Relaxed point defects in SbMg2Sc2N5 (P-1)

Each is one defect in a periodic cell, named by the atoms that it adds and removes. Nearby atoms may have rearranged, and its site needn't be the most stable one. Unless it was free, the lattice is the bulk crystal's, which may come from another functional.

Zn in place of one Sc atom (Mg16N40Sb8Sc15Zn, charge +1), loosely relaxed in r2SCAN+rVV10:
80
Lattice="5.4713 -4.8812 6.6572 1.8181 7.0888 6.6971 -7.285 1.1141 6.6702" pbc="T T T"
Sb 0.479 -0.603 1.396
Mg -2.292 0.187 2.685
N -0.446 -0.906 3.287
N -1.414 2.028 3.612
Sc 1.394 -1.951 4.049
Mg 0.414 1.008 3.992
N 3.212 -3.08 4.645
N -3.205 -0.09 4.732
N 1.39 2.857 4.726
N 2.307 -0.088 4.772
Sc -1.39 -1.175 5.31
Sb -2.342 1.783 5.366
N -1.43 3.708 6.018
N -0.571 0.748 6.114
N -6.032 0.77 6.075
Mg 1.205 -0.272 6.61
Mg -4.107 -0.369 6.675
Mg 0.389 2.649 6.682
N 4.017 -4.312 7.213
N 2.39 1.441 7.31
N -3.11 1.497 7.312
N -2.244 -1.4 7.372
N 1.378 4.631 7.399
N 3.689 -2.954 7.666
Sc -0.449 -2.558 8.021
Sc -2.279 3.439 8.042
Sc 3.146 3.474 8.05
Sb -1.343 0.443 8.064
Sb 4.23 0.607 8.106
N -5.074 -0.588 8.642
N 0.455 -0.648 8.604
N -0.476 2.309 8.649
N -5.934 2.326 8.655
N -1.424 5.373 8.681
Sc 2.444 -1.982 9.187
Mg 1.371 1.226 9.308
Mg -4.108 1.283 9.328
Sc -5.016 4.223 9.327
Sc 0.407 4.236 9.305
N 3.242 0.098 9.853
N -1.404 -2.812 10.04
N -2.25 0.192 9.968
N -3.234 3.157 10.091
N 2.244 3.161 10.06
Mg 0.465 -3.908 10.667
Sc -0.338 -0.895 10.673
Sc 5.036 -0.934 10.728
Mg -1.34 2.088 10.66
Mg 4.117 2.097 10.703
Sc -2.268 5.129 10.756
N 1.421 -2.032 11.322
N 0.479 1.034 11.341
N 5.92 1.061 11.394
N -0.435 3.97 11.377
Sb -2.291 -3.044 11.93
Sc -3.087 -0.111 11.896
Sb 1.313 2.878 11.95
Sc 2.285 -0.109 11.978
Sb -4.136 2.897 11.991
Sc -5.04 5.939 12.015
N -1.337 -1.207 12.554
N 3.052 1.826 12.691
N -3.264 4.741 12.672
N 2.22 4.767 12.651
N -2.384 1.81 12.776
Mg 3.917 3.628 13.243
Mg 0.449 -2.26 13.315
Mg 4.963 0.735 13.334
Mg -0.412 0.755 13.308
Mg -1.36 3.761 13.353
N 0.532 2.602 13.933
N 1.404 -0.311 14.041
Zn -1.821 -1.213 14.589
Sb 2.27 1.539 14.725
N -1.379 0.577 15.324
N 3.076 3.349 15.346
N -2.279 3.488 15.339
Mg -0.434 2.391 16.032
Sc -1.39 5.349 15.963
N 1.37 1.268 16.648

Zn in place of one Sc atom (Mg16N40Sb8Sc15Zn, atomic moments summing to 0.7 μB), loosely relaxed in r2SCAN+rVV10:
80
Lattice="5.4713 -4.8812 6.6572 1.8181 7.0888 6.6971 -7.285 1.1141 6.6702" pbc="T T T"
Sb 0.486 -0.61 1.388
Mg -2.288 0.194 2.691
N -0.439 -0.902 3.288
N -1.41 2.035 3.612
Mg 0.422 1.015 3.991
Sc 1.398 -1.952 4.05
N 3.212 -3.092 4.646
N -3.195 -0.082 4.731
N 1.395 2.87 4.716
N 2.306 -0.081 4.768
Sc -1.384 -1.174 5.314
Sb -2.334 1.793 5.367
N -1.421 3.701 6.036
N -0.572 0.749 6.113
N -6.021 0.771 6.065
Mg 1.23 -0.25 6.623
Mg -4.107 -0.374 6.672
Mg 0.409 2.644 6.691
N 4.047 -4.376 7.212
N -3.112 1.498 7.314
N 2.314 1.537 7.277
N -2.244 -1.402 7.376
N 1.382 4.643 7.401
N 3.712 -3.03 7.662
Sc -0.446 -2.554 8.023
Sc -2.286 3.448 8.046
Sc 3.147 3.437 8.039
Sb -1.342 0.45 8.064
Sb 4.145 0.476 8.062
N -5.067 -0.597 8.646
N 0.46 -0.637 8.611
N -5.928 2.318 8.652
N -0.485 2.313 8.665
N -1.421 5.38 8.684
Sc 2.474 -1.962 9.169
Mg 1.366 1.242 9.32
Mg -4.109 1.283 9.331
Sc -5.025 4.235 9.323
Sc 0.407 4.24 9.306
N -1.41 -2.815 10.033
N 3.231 0.138 9.961
N -2.254 0.182 9.964
N -3.233 3.168 10.082
N 2.238 3.169 10.065
Mg 0.47 -3.902 10.667
Sc -0.336 -0.891 10.68
Sc 5.032 -0.911 10.726
Mg -1.355 2.095 10.679
Mg 4.106 2.067 10.678
Sc -2.263 5.134 10.756
N 1.418 -2.033 11.329
N 0.474 1.038 11.349
N 5.925 1.059 11.391
N -0.425 3.984 11.374
Sb -2.286 -3.05 11.924
Sc -3.093 -0.093 11.92
Sc 2.297 -0.109 11.959
Sb -4.132 2.914 11.987
Sb 1.314 2.882 11.954
Sc -5.032 5.943 12.012
N -1.344 -1.202 12.558
N 3.05 1.829 12.708
N -2.357 1.862 12.692
N -3.256 4.766 12.666
N 2.225 4.77 12.655
Mg 3.923 3.629 13.239
Mg 0.447 -2.257 13.317
Mg 4.966 0.729 13.337
Mg -0.418 0.759 13.316
Mg -1.382 3.731 13.35
N 0.53 2.607 13.934
N 1.406 -0.306 14.045
Zn -1.83 -1.221 14.609
Sb 2.272 1.545 14.727
N -1.349 0.553 15.348
N -2.315 3.419 15.311
N 3.079 3.363 15.35
Mg -0.463 2.377 16.014
Sc -1.406 5.324 15.957
N 1.381 1.28 16.647

Zn in place of one Sc atom (Mg36N90Sb18Sc35Zn, charge -1), relaxed in r2SCAN+rVV10:
180
Lattice="-3.6318 -10.856 6.6303 -9.1116 7.0991 6.6901 -1.8246 -2.2127 -13.3508" pbc="T T T"
Sc -3.217 -5.09 -10.749
Mg -4.079 -2.036 -10.698
N -2.249 -3.15 -10.071
N -4.054 -5.338 -8.672
N -5.001 -2.303 -8.639
N -5.892 0.647 -8.639
Sc -3.183 -3.401 -8.04
Sb -4.132 -0.441 -8.027
N -5.024 -10.542 -7.459
N -6.879 -4.56 -7.398
N -8.707 1.43 -7.377
N -5.999 -7.461 -7.322
N -7.833 -1.477 -7.292
N -2.368 -1.488 -7.268
Mg -4.091 -8.594 -6.704
Mg -5.021 -5.599 -6.696
Mg -5.907 -2.604 -6.68
Mg -6.854 0.395 -6.674
N -3.095 -6.716 -6.091
N -4.924 -0.731 -6.057
N -4.049 -3.64 -5.977
Zn -5.877 -10.738 -5.432
Sb -6.795 -7.772 -5.333
Sc -7.745 -4.792 -5.34
Sc -2.28 -4.79 -5.336
Sb -8.629 -1.766 -5.314
Sb -3.16 -1.773 -5.302
Sc -9.575 1.212 -5.32
Sb -10.463 4.25 -5.295
N -5.052 -8.813 -4.732
N -5.935 -5.9 -4.727
N -6.872 -2.852 -4.708
N -7.761 0.087 -4.704
N -2.295 0.083 -4.694
N -8.7 3.134 -4.688
Sc -8.616 -9.993 -4.103
Sc -10.504 -3.989 -4.081
Sc -5.04 -3.996 -4.074
Sc -6.866 1.998 -4.053
Mg -9.566 -6.95 -4.044
Mg -4.111 -6.95 -4.038
Mg -11.398 -0.954 -4.027
Mg -5.932 -0.958 -4.019
N -7.701 -8.033 -3.418
N -9.529 -2.04 -3.405
N -4.063 -2.045 -3.397
N -6.878 -11.031 -3.253
N -8.678 -5.04 -3.308
N -3.216 -5.041 -3.304
N -5.041 0.944 -3.278
N -10.509 0.951 -3.287
Mg -5.013 -12.093 -2.741
Sc -5.895 -9.118 -2.682
Mg -6.81 -6.132 -2.688
Mg -8.639 -0.135 -2.666
Mg -3.169 -0.137 -2.656
Sc -7.707 -3.095 -2.632
Sc -2.239 -3.096 -2.624
Sc -9.538 2.901 -2.618
N -4.058 -10.223 -2.029
N -10.448 -7.165 -2.005
N -4.987 -7.168 -2.003
N -11.333 -4.228 -2.008
N -5.877 -4.229 -1.998
N -12.275 -1.176 -1.99
N -6.81 -1.183 -1.98
N -1.345 -1.186 -1.974
N -7.701 1.754 -1.976
Sc -8.633 -8.287 -1.392
Sb -9.583 -5.313 -1.398
Sb -4.12 -5.32 -1.395
Sc -10.469 -2.296 -1.372
Sc -4.998 -2.299 -1.367
Sb -11.41 0.675 -1.378
Sb -5.937 0.673 -1.37
Sc -6.828 3.686 -1.347
N -6.87 -9.419 -0.725
N -13.28 -6.349 -0.652
N -3.234 -3.452 -0.719
N -8.699 -3.445 -0.724
N -10.525 2.539 -0.704
N -5.056 2.536 -0.695
N -7.826 -6.351 -0.64
N -9.653 -0.368 -0.618
N -4.182 -0.37 -0.613
Mg -5.021 -10.47 -0.044
Mg -11.367 -7.465 -0.035
Mg -5.9 -7.481 -0.037
Mg -12.328 -4.476 -0.033
Mg -6.843 -4.486 -0.022
Mg -7.725 -1.488 -0.01
Mg -2.255 -1.487 -0.004
Mg -8.668 1.501 -0.002
Mg -3.164 1.5 0.02
Mg -9.557 4.499 0.007
N -10.377 -5.603 0.583
N -4.916 -5.606 0.585
N -6.735 0.379 0.61
N -1.258 0.385 0.61
N -9.507 -8.507 0.671
N -4.043 -8.516 0.666
N -11.344 -2.525 0.683
N -5.867 -2.526 0.691
N -7.694 3.454 0.711
Sc -7.734 -9.653 1.318
Sb -8.621 -6.642 1.341
Sb -3.159 -6.648 1.34
Sc -9.58 -3.676 1.339
Sc -4.1 -3.679 1.34
Sb -10.459 -0.662 1.362
Sb -4.974 -0.66 1.367
Sc -5.911 2.311 1.363
N -13.214 -4.801 1.939
N -7.755 -4.787 1.948
N -2.288 -4.793 1.95
N -6.863 -7.725 1.951
N -8.695 -1.745 1.962
N -3.221 -1.744 1.969
N -9.581 1.192 1.968
N -4.101 1.19 1.974
N -10.515 4.238 1.992
Sc -5.026 -8.862 2.586
Mg -11.394 -5.833 2.628
Mg -5.923 -5.841 2.64
Sc -12.389 -2.9 2.56
Sc -6.86 -2.883 2.599
Sc -8.683 3.105 2.621
Mg -7.753 0.148 2.652
Mg -9.578 6.136 2.677
N -4.055 -6.92 3.245
N -9.521 -6.917 3.252
N -11.355 -0.933 3.265
N -5.884 -0.935 3.273
N -7.711 5.047 3.292
N -10.51 -3.93 3.361
N -5.038 -3.932 3.369
N -6.861 2.05 3.39
Sc -7.691 -7.964 4.031
Mg -8.633 -5.015 3.987
Mg -3.171 -5.02 3.992
Sc -9.543 -1.989 4.032
Sc -4.058 -1.982 4.047
Mg -10.461 0.971 4.006
Mg -4.987 0.969 4.014
Sc -5.873 3.992 4.061
N -5.865 -9.103 4.663
N -12.276 -6.057 4.668
N -6.802 -6.062 4.674
N -7.696 -3.123 4.674
N -8.634 -0.076 4.691
N -9.521 2.863 4.696
Sb -4.099 -10.18 5.273
Sc -4.979 -7.195 5.329
Sb -11.411 -4.204 5.265
Sb -5.935 -4.215 5.281
Sc -12.299 -1.191 5.286
Sc -6.823 -1.194 5.304
Sb -7.763 1.779 5.3
Sc -8.643 4.802 5.328
N -10.523 -2.339 5.943
N -9.648 -5.242 6.03
N -11.474 0.74 6.051
Mg -7.716 -6.366 6.649
Mg -8.663 -3.379 6.647
Mg -9.548 -0.381 6.659
Mg -10.488 2.611 6.672
N -5.867 -7.385 7.346
N -12.199 -4.494 7.252
N -6.733 -4.498 7.261
N -8.561 1.488 7.28
N -7.688 -1.42 7.361
N -9.516 4.572 7.385
Sb -10.441 -5.535 8.013
Sc -11.389 -2.567 8.003
N -8.685 -6.618 8.619
N -9.572 -3.681 8.619
N -10.507 -0.635 8.628
N -12.322 -2.821 10.034
Mg -10.453 -3.906 10.66
Sc -11.349 -0.872 10.708
